Relaxed point defects in AgCd2AlTe4 (I-4)

Each is one defect in a periodic cell, named by the atoms that it adds and removes. Nearby atoms may have rearranged, and its site needn't be the most stable one. Unless it was free, the lattice is the bulk crystal's, which may come from another functional.

Al in place of one Ag atom (Ag5Al7Cd12Te24, charge +1, atomic moments summing to 0.5 μB), relaxed in r2SCAN+rVV10:
48
Lattice="3.1836 -9.5508 -6.384 3.1836 9.5508 -6.384 9.5508 -3.1836 6.384" pbc="T T T"
Al 9.537 -0.059 -9.597
Cd 6.291 3.191 -9.602
Cd 6.413 -3.225 -9.547
Te 4.645 -4.817 -8.017
Te 8.071 -1.527 -8.018
Te 4.669 1.52 -8.014
Cd 6.359 -6.373 -6.452
Ag 9.506 -3.211 -6.356
Cd 6.376 0.004 -6.365
Ag 3.187 3.171 -6.387
Cd 12.653 0.033 -6.346
Cd 6.442 6.315 -6.337
Te 4.775 -8.145 -4.83
Te 4.849 -1.718 -4.758
Te 7.844 -4.701 -4.749
Te 14.258 -4.637 -4.676
Te 11.179 -1.722 -4.735
Te 7.902 1.721 -4.744
Te 4.852 4.643 -4.747
Cd 9.538 -6.361 -3.205
Al 6.36 -3.189 -3.202
Cd 9.533 0.007 -3.185
Cd 3.261 0.06 -3.244
Al 6.393 3.192 -3.19
Al 12.701 3.197 -3.191
Cd 9.56 6.358 -3.161
Al 12.677 -3.155 -3.133
Te 7.81 -8.033 -1.691
Te 4.875 -4.742 -1.69
Te 1.57 -1.651 -1.652
Te 11.304 -11.024 -1.595
Te 11.209 -4.709 -1.622
Te 7.832 -1.666 -1.648
Te 4.93 1.663 -1.63
Te 11.27 1.662 -1.635
Te 7.84 4.734 -1.623
Al 12.685 6.267 -0.059
Ag 6.366 -6.365 -0.018
Ag 12.718 -6.338 -0.006
Cd 9.523 -3.173 0.007
Ag 6.418 0.016 0.01
Cd 9.568 3.206 -0.033
Te 11.044 -7.806 1.628
Te 4.755 -1.471 1.642
Te 11.071 -1.475 1.64
Te 8.052 1.526 1.632
Te 8.009 -4.88 1.651
Al 9.587 0.048 3.155

Al in place of one Cd atom (Ag6Al7Cd11Te24, charge +1), relaxed in r2SCAN+rVV10:
48
Lattice="3.1836 -9.5508 -6.384 3.1836 9.5508 -6.384 9.5508 -3.1836 6.384" pbc="T T T"
Cd 6.328 -3.182 -9.535
Al 9.535 0.053 -9.534
Te 4.648 -4.86 -8.003
Te 7.993 -1.439 -7.905
Te 4.76 1.441 -7.925
Cd 6.363 -6.38 -6.38
Ag 3.191 -3.171 -6.368
Ag 9.567 -3.183 -6.387
Al 6.368 0.002 -6.381
Ag 3.202 3.178 -6.391
Ag 9.5 3.176 -6.414
Te 7.906 -4.672 -4.755
Te 14.272 -4.67 -4.751
Te 4.928 -1.612 -4.85
Te 7.8 1.625 -4.845
Te 4.829 -8.084 -4.738
Te 11.266 -1.727 -4.728
Te 4.818 4.701 -4.74
Cd 3.231 -6.358 -3.167
Cd 9.563 -6.376 -3.191
Al 6.422 -3.154 -3.23
Al 12.758 -3.236 -3.168
Cd 3.165 0.043 -3.225
Cd 9.566 -0.031 -3.213
Al 6.308 3.174 -3.219
Cd 9.553 6.365 -3.189
Te 11.261 -11.081 -1.65
Te 4.904 -4.634 -1.669
Te 1.498 -1.655 -1.68
Te 11.254 1.646 -1.664
Te 7.826 4.676 -1.678
Te 7.863 -8.019 -1.611
Te 11.247 -4.711 -1.622
Te 7.84 -1.635 -1.64
Te 4.884 1.641 -1.644
Cd 9.588 -9.552 0.008
Cd 3.179 -3.155 -0.001
Cd 9.512 -3.201 0.009
Ag 6.332 -0.026 0.037
Cd 9.541 3.17 -0.006
Te 7.99 -4.927 1.628
Te 11.05 -1.469 1.609
Te 8.018 1.468 1.634
Te 11.105 -7.855 1.666
Te 4.654 -1.473 1.703
Al 9.55 -6.37 3.177
Al 9.544 0 3.185
Ag 9.562 -3.198 6.356

Cd in place of one Ag atom (Ag15Al16Cd33Te64, charge +1), relaxed in r2SCAN+rVV10:
128
Lattice="12.7344 12.7344 0 -12.7344 12.7344 0 0 12.7344 12.7679" pbc="T T T"
Ag 0.002 6.377 -0.001
Cd -3.178 9.548 0.001
Ag -6.353 12.727 0.004
Ag -0.001 12.726 -0.001
Ag 6.351 12.73 0.001
Cd -3.179 15.905 0
Cd 3.179 15.906 0
Cd 9.51 15.952 0.042
Ag -6.365 19.097 0.003
Ag -0.002 19.078 0.001
Cd 3.214 22.242 0.039
Te -1.661 4.904 1.638
Te -4.709 7.848 1.635
Te 1.659 7.854 1.642
Te -8.022 11.256 1.637
Te -1.66 11.257 1.64
Te 4.701 11.254 1.644
Te -4.705 14.217 1.645
Te 1.657 14.213 1.639
Te 8.013 14.215 1.639
Te -1.664 17.617 1.644
Te 4.702 17.623 1.636
Te 1.655 20.568 1.64
Te -11.044 14.26 1.666
Te -8.025 17.623 1.654
Te -4.709 20.586 1.654
Te -1.692 23.957 1.666
Al -3.19 6.382 3.196
Al 3.182 6.38 3.19
Cd 0 9.557 3.189
Cd 6.358 9.553 3.195
Al -3.178 12.735 3.187
Al 3.18 12.738 3.187
Al 9.528 12.776 3.212
Cd -6.354 15.918 3.198
Cd 0.002 15.912 3.19
Cd 6.355 15.932 3.206
Cd 12.7 15.962 3.227
Al -3.18 19.096 3.191
Al 3.19 19.092 3.199
Cd 0.037 22.251 3.227
Cd 6.379 22.276 3.203
Al 3.207 25.435 3.211
Te -1.702 7.895 4.743
Te -4.66 11.22 4.739
Te 1.712 11.211 4.739
Te -8.079 14.262 4.735
Te -1.707 14.26 4.741
Te 4.662 14.253 4.744
Te -11.017 17.582 4.744
Te -4.655 17.583 4.748
Te 1.705 17.576 4.744
Te 8.08 17.582 4.741
Te -8.073 20.624 4.748
Te -1.712 20.628 4.744
Te 4.658 20.627 4.742
Te -4.649 23.944 4.734
Te 1.701 23.95 4.748
Te -1.696 26.995 4.747
Cd 0.002 12.728 6.363
Ag -3.182 15.911 6.384
Ag 3.188 15.914 6.38
Cd -6.367 19.095 6.385
Cd 0.002 19.096 6.384
Cd 6.366 19.096 6.383
Ag -9.554 22.279 6.383
Ag -3.186 22.278 6.385
Ag 3.185 22.277 6.391
Ag 9.541 22.278 6.374
Cd -6.365 25.465 6.383
Cd -0.002 25.463 6.407
Cd 6.367 25.462 6.384
Ag 3.184 28.644 6.385
Ag -3.184 28.652 6.388
Cd -0.002 31.832 6.385
Te -1.53 11.039 8.017
Te -4.846 14.448 8.025
Te 1.524 14.431 8.021
Te -7.89 17.399 8.022
Te -1.524 17.39 8.033
Te 4.843 17.397 8.027
Te -11.211 20.816 8.033
Te -4.847 20.806 8.024
Te 1.517 20.808 8.026
Te 7.887 20.81 8.026
Te -7.89 23.757 8.025
Te -1.528 23.762 8.028
Te 4.841 23.771 8.027
Te -4.841 27.171 8.025
Te 1.523 27.177 8.027
Te -1.519 30.133 8.024
Cd 3.232 12.773 9.546
Cd 9.511 25.434 9.546
Al 0.041 15.942 9.555
Al 6.381 15.928 9.569
Cd -3.178 19.11 9.578
Cd 3.196 19.116 9.568
Cd 9.54 19.09 9.565
Al -6.357 22.288 9.579
Al 0.002 22.292 9.579
Al 6.357 22.282 9.571
Al 12.695 22.268 9.553
Cd -3.177 25.469 9.583
Cd 3.179 25.469 9.582
Al -0.001 28.65 9.579
Al 6.359 28.654 9.577
Cd 3.181 31.829 9.576
Te -1.515 14.431 11.101
Te -4.887 17.446 11.118
Te 1.48 17.455 11.13
Te -7.848 20.765 11.115
Te -1.475 20.768 11.123
Te 4.892 20.764 11.133
Te -11.217 23.785 11.098
Te -4.884 23.809 11.128
Te 1.478 23.811 11.128
Te 7.832 23.811 11.133
Te -7.825 27.132 11.131
Te -1.473 27.128 11.127
Te 4.888 27.132 11.124
Te -4.886 30.176 11.133
Te 1.48 30.173 11.125
Te -1.472 33.487 11.128
Cd 3.225 15.955 12.729
Cd 9.516 22.24 12.729
Cd 0.001 12.739 12.766
Cd 3.179 22.284 12.767
Ag 6.361 31.832 12.764

One Ag vacancy (Ag15Al16Cd32Te64, charge -1), relaxed in r2SCAN+rVV10:
127
Lattice="12.7344 12.7344 0 -12.7344 12.7344 0 0 12.7344 12.7679" pbc="T T T"
Ag -0.004 6.338 0.004
Cd 3.19 9.539 0.003
Ag 0 12.725 0
Ag 6.39 12.728 -0.001
Cd -3.185 15.917 0.003
Ag -6.367 19.097 0.014
Ag 0.005 19.12 0.004
Cd -9.634 15.828 0.064
Cd -3.097 22.364 0.074
Te -11.19 14.024 1.522
Te -1.528 24.185 1.508
Te -1.659 4.854 1.642
Te -4.703 7.839 1.647
Te 1.659 7.841 1.641
Te -8.043 11.252 1.638
Te -1.664 11.255 1.645
Te 4.708 11.264 1.64
Te -4.71 14.214 1.642
Te 1.66 14.218 1.643
Te 8.048 14.221 1.64
Te -8.055 17.604 1.619
Te -1.662 17.635 1.641
Te 4.701 17.635 1.646
Te -4.685 20.606 1.623
Te 1.658 20.62 1.642
Cd -12.672 15.822 3.113
Cd -0.058 22.383 3.113
Al -3.139 25.432 3.147
Al -3.164 6.348 3.181
Cd 0.005 9.547 3.2
Cd -6.374 9.561 3.182
Al -3.182 12.742 3.195
Al 3.185 12.737 3.195
Al -9.581 12.775 3.153
Cd -6.378 15.926 3.187
Cd -0.001 15.928 3.198
Cd 6.379 15.912 3.179
Al -9.55 19.087 3.188
Al -3.182 19.124 3.189
Al 3.171 19.13 3.18
Cd -6.358 22.283 3.191
Te -1.701 7.882 4.745
Te -4.653 11.213 4.742
Te 1.707 11.219 4.747
Te -8.071 14.258 4.736
Te -1.697 14.256 4.749
Te 4.663 14.262 4.744
Te -11.041 17.555 4.712
Te -4.656 17.587 4.732
Te 1.713 17.593 4.741
Te 8.077 17.582 4.74
Te -8.073 20.619 4.736
Te 4.667 20.627 4.744
Te -1.686 20.655 4.714
Te 1.718 23.95 4.727
Te -4.653 23.954 4.728
Te -1.707 26.993 4.73
Ag -3.171 9.548 6.393
Cd -6.357 12.739 6.389
Cd 0.002 12.727 6.416
Ag -9.55 15.915 6.376
Ag -3.189 15.91 6.386
Ag 3.174 15.91 6.392
Cd -12.718 19.087 6.382
Cd -6.366 19.095 6.382
Cd -0.01 19.104 6.378
Cd 6.371 19.096 6.386
Ag -9.545 22.277 6.388
Ag -3.184 22.279 6.374
Ag 3.183 22.289 6.378
Cd -6.373 25.452 6.388
Cd 0.004 25.462 6.354
Ag -3.179 28.638 6.379
Te -1.52 11.023 8.043
Te 1.519 14.45 8.042
Te -7.885 17.395 8.031
Te -1.529 17.399 8.031
Te 4.843 17.401 8.028
Te -11.212 20.815 8.039
Te -4.853 20.816 8.028
Te 1.522 20.812 8.026
Te 7.89 20.811 8.029
Te -1.521 23.77 8.02
Te 4.854 23.765 8.029
Te -4.855 27.18 8.027
Te 1.52 27.175 8.022
Te -1.525 30.134 8.029
Te -4.818 14.425 8.053
Te -7.922 23.785 8.055
Al -6.348 15.92 9.576
Al -0.045 15.888 9.613
Al 6.347 15.909 9.59
Cd -9.542 19.111 9.58
Cd -3.191 19.1 9.578
Cd 3.174 19.093 9.593
Al -12.688 22.328 9.623
Al -6.385 22.292 9.575
Al -0.003 22.289 9.573
Al 6.393 22.306 9.591
Cd -3.188 25.47 9.573
Cd 3.191 25.473 9.574
Al 0.006 28.659 9.575
Cd -3.171 31.852 9.596
Cd -3.089 12.791 9.654
Cd -9.65 25.411 9.662
Te -4.866 17.422 11.143
Te 1.482 17.423 11.13
Te -7.861 20.789 11.144
Te -1.472 20.761 11.126
Te 4.901 20.77 11.122
Te -4.893 23.809 11.127
Te 1.484 23.808 11.126
Te 7.885 23.813 11.133
Te -7.876 27.129 11.127
Te -1.475 27.134 11.123
Te 4.901 27.134 11.126
Te -4.893 30.176 11.127
Te 1.48 30.183 11.131
Te -1.478 33.52 11.132
Te -1.295 14.281 11.244
Te -11.446 23.935 11.268
Cd -3.105 15.834 12.7
Cd -9.628 22.36 12.699
Ag -6.366 19.095 12.756
Cd -3.188 22.274 12.765
Ag -6.385 25.466 12.765
Cd 3.19 28.651 12.766

Ag in place of one Cd atom (Ag17Al16Cd31Te64, charge -1), relaxed in r2SCAN+rVV10:
128
Lattice="12.7344 12.7344 0 -12.7344 12.7344 0 0 12.7344 12.7679" pbc="T T T"
Cd -3.162 3.227 0.044
Ag -0.024 6.351 0.026
Cd -3.187 9.539 -0.001
Cd 3.177 9.535 0.012
Ag -12.715 12.742 0.016
Ag 6.372 12.733 0.005
Cd -9.58 15.874 0.047
Ag -6.373 19.094 0.007
Cd -3.177 22.292 0.01
Te 1.67 7.843 1.648
Te -4.718 7.856 1.643
Te -8.024 11.246 1.642
Te -1.661 11.256 1.642
Te 4.704 11.258 1.641
Te -4.711 14.218 1.643
Te 1.661 14.215 1.641
Te 8.03 14.212 1.643
Te -8.038 17.632 1.645
Te -1.666 17.627 1.64
Te 4.705 17.623 1.647
Te -4.708 20.587 1.641
Te 1.654 20.587 1.642
Te -1.676 24 1.643
Te -1.632 4.869 1.681
Te -11.108 14.23 1.676
Al -3.163 6.353 3.152
Cd 0 9.534 3.196
Cd -6.368 9.551 3.187
Al -3.188 12.734 3.19
Al 3.188 12.736 3.194
Al -9.573 12.752 3.151
Cd -6.389 15.919 3.195
Cd 0 15.92 3.193
Cd 6.39 15.921 3.197
Al -9.57 19.082 3.233
Al -3.189 19.108 3.192
Al 3.184 19.111 3.189
Cd -6.369 22.287 3.202
Cd -0.001 22.312 3.192
Al -3.168 25.496 3.228
Ag 0.002 28.643 3.192
Te -1.714 7.885 4.742
Te -4.661 11.214 4.742
Te 1.707 11.215 4.742
Te -8.08 14.247 4.741
Te -1.707 14.258 4.745
Te 4.662 14.264 4.743
Te -11.046 17.544 4.703
Te -4.66 17.579 4.742
Te 1.709 17.584 4.742
Te 8.084 17.593 4.741
Te -8.066 20.635 4.744
Te -1.704 20.629 4.739
Te 4.662 20.626 4.745
Te -4.669 23.944 4.738
Te 1.715 23.955 4.741
Te -1.686 27.024 4.706
Cd -12.699 19.059 6.335
Cd -0.047 25.486 6.341
Cd 0.001 12.728 6.392
Ag -9.565 15.933 6.364
Ag -3.187 15.912 6.394
Ag 3.181 15.915 6.394
Cd -6.376 19.096 6.384
Cd -0.002 19.101 6.389
Cd 6.377 19.089 6.373
Ag -9.555 22.277 6.389
Ag -3.188 22.281 6.383
Ag 3.179 22.287 6.379
Ag 9.551 22.277 6.382
Cd -6.363 25.464 6.385
Cd 6.355 25.468 6.373
Ag -3.171 28.623 6.364
Te -1.53 11.035 8.031
Te -4.853 14.433 8.029
Te 1.514 14.445 8.039
Te -7.894 17.39 8.023
Te -1.52 17.4 8.036
Te 4.846 17.408 8.031
Te -11.228 20.801 8.019
Te -4.849 20.806 8.029
Te 1.525 20.808 8.03
Te 7.885 20.808 8.026
Te -7.896 23.772 8.029
Te -1.518 23.766 8.024
Te 4.844 23.766 8.027
Te -4.848 27.183 8.023
Te 1.518 27.165 8.011
Te -1.529 30.139 8.015
Al 0 28.654 9.548
Al 0.002 9.549 9.569
Cd -3.177 12.745 9.592
Al -6.369 15.924 9.575
Al -0.003 15.923 9.604
Al 6.364 15.916 9.576
Cd -9.556 19.104 9.562
Cd -3.183 19.105 9.589
Cd 3.175 19.095 9.593
Cd 9.557 19.096 9.566
Al -6.372 22.289 9.574
Al -0.005 22.287 9.575
Al 6.367 22.288 9.576
Cd -9.552 25.474 9.592
Cd -3.184 25.471 9.566
Cd 3.175 25.477 9.564
Te -1.487 14.401 11.142
Te -4.891 17.437 11.126
Te 1.482 17.445 11.143
Te -7.85 20.764 11.12
Te -1.467 20.764 11.129
Te 4.892 20.767 11.127
Te -11.269 23.809 11.123
Te -4.889 23.811 11.123
Te 1.485 23.805 11.123
Te 7.845 23.809 11.126
Te -7.849 27.146 11.129
Te -1.473 27.136 11.115
Te 4.891 27.128 11.121
Te -4.891 30.182 11.123
Te 1.476 30.172 11.116
Te -1.483 33.503 11.122
Cd -9.556 22.287 12.764
Ag -6.374 25.467 12.763
Ag -0.001 25.462 12.759
Cd -3.188 28.646 12.76
Cd 3.187 28.649 12.762
Ag -0.002 31.833 12.759
Ag 6.364 31.832 12.766
